Relaxed structures from a DFT study of gaseous Sn(NMe2)2; name: bis(dimethylamido)tin

They can include metastable forms and fragments. An ion may have rearranged or come apart. Learned potentials proposed many of the starting structures.

The neutral form of Sn(NMe2)2 (4 C, 12 H, 2 N and 1 Sn atoms, singlet), relaxed in ωB97X-D3(BJ):
19
pbc="F F F"
Sn -1.426 0.364 -0.861
C -0.781 -2.522 -1.435
N -0.237 -1.283 -0.918
C 1.175 -1.377 -0.617
H -0.226 -2.875 -2.327
H -1.837 -2.393 -1.729
H -0.748 -3.337 -0.685
H 1.383 -2.044 0.244
H 1.594 -0.387 -0.389
H 1.735 -1.783 -1.483
C -0.62 2.881 0.587
N -0.411 1.448 0.526
C 0.438 0.964 1.594
H -1.026 3.197 1.568
H 0.32 3.446 0.424
H -1.334 3.205 -0.19
H 0.072 1.32 2.577
H 0.443 -0.134 1.622
H 1.487 1.31 1.494

The cation of Sn(NMe2)2 (4 C, 12 H, 2 N and 1 Sn atoms, charge +1, doublet), relaxed in ωB97X-D3(BJ):
19
pbc="F F F"
Sn 0.101 0.606 -1.781
C -1.047 -2.33 -0.902
N 0.042 -1.407 -0.719
C 1.185 -1.907 0.001
H -0.68 -3.297 -1.29
H -1.805 -1.919 -1.582
H -1.517 -2.533 0.08
H 0.87 -2.445 0.912
H 1.87 -1.089 0.263
H 1.722 -2.636 -0.638
C 0.077 3.042 -0.127
N -0.019 1.582 -0.062
C -0.232 1.1 1.296
H -0.845 3.514 0.252
H 0.926 3.406 0.475
H 0.23 3.382 -1.166
H -1.141 1.552 1.728
H -0.357 0.009 1.316
H 0.619 1.369 1.946

The anion of Sn(NMe2)2 (4 C, 12 H, 2 N and 1 Sn atoms, charge -1, doublet), relaxed in ωB97X-D3(BJ):
19
pbc="F F F"
Sn -1.65 0.299 -0.431
C 1.196 1.508 -0.309
N 0.236 0.913 -1.203
C 0.242 1.556 -2.488
H 1.035 2.604 -0.155
H 2.239 1.394 -0.687
H 1.138 1.025 0.679
H 1.225 1.454 -3.002
H 0.03 2.655 -2.444
H -0.52 1.104 -3.148
C -1.5 -1.334 2.157
N -0.68 -0.832 1.089
C 0.336 -1.78 0.712
H -0.91 -1.519 3.085
H -2.288 -0.603 2.413
H -2.011 -2.301 1.918
H 0.919 -1.388 -0.137
H 1.043 -1.984 1.55
H -0.08 -2.771 0.402
